Relaxed surfaces of CaGeCuLiSe4 (I-4)

Miller indices refer to the conventional cell with roughly a = 6.8 Å, c = 8.0 Å. A slab's termination, or an adsorbate's site, needn't be the most stable one. Unless it was free, the lattice is the bulk crystal's, which may come from another functional.

A (001) slab (6 Ca, 6 Cu, 6 Ge, 6 Li and 24 Se atoms), relaxed in r2SCAN with the first 20 atoms held:
48
Lattice="6.5701 0 0 0 13.1402 0 0 0 28.0165" pbc="T T F"
Li 3.285 0 11.842
Cu 0 3.285 11.842
Li 3.285 6.57 11.842
Cu 0 9.855 11.842
Se 4.714 1.957 12.676
Se 1.856 4.613 12.676
Se 4.714 8.527 12.676
Se 1.856 11.183 12.676
Ca 0 0 14.008
Ge 3.285 3.285 14.008
Ca 0 6.57 14.008
Ge 3.285 9.855 14.008
Se 1.957 1.856 15.341
Se 4.613 4.714 15.341
Se 1.957 8.426 15.341
Se 4.613 11.284 15.341
Cu 3.285 0 16.174
Li 0 3.285 16.174
Cu 3.285 6.57 16.174
Li 0 9.855 16.174
Se 5.074 1.414 8.318
Se 1.533 11.773 8.318
Se 1.469 5.171 8.367
Se 5.097 7.975 8.354
Cu 3.236 0.105 8.451
Li 6.391 3.493 9.085
Ge 0.006 6.648 9.485
Ge 6.563 13.089 9.538
Ca 3.38 9.687 10.007
Ca 3.123 3.448 10.112
Se 5.301 5.138 10.939
Se 1.244 1.414 10.959
Se 5.286 11.74 11.011
Se 1.27 7.922 11.093
Se 1.356 5.317 16.937
Se 5.227 7.824 16.886
Se 1.455 11.86 17.117
Se 5.114 1.278 17.153
Ca 3.219 9.593 17.911
Ca 3.33 3.529 18.063
Ge 6.485 6.504 18.456
Ge 0.086 0.079 18.563
Li 3.29 13.127 18.87
Cu 6.502 9.821 19.548
Se 1.322 8.049 19.643
Se 1.503 1.508 19.71
Se 5.151 5.12 19.682
Se 5.219 11.669 19.744
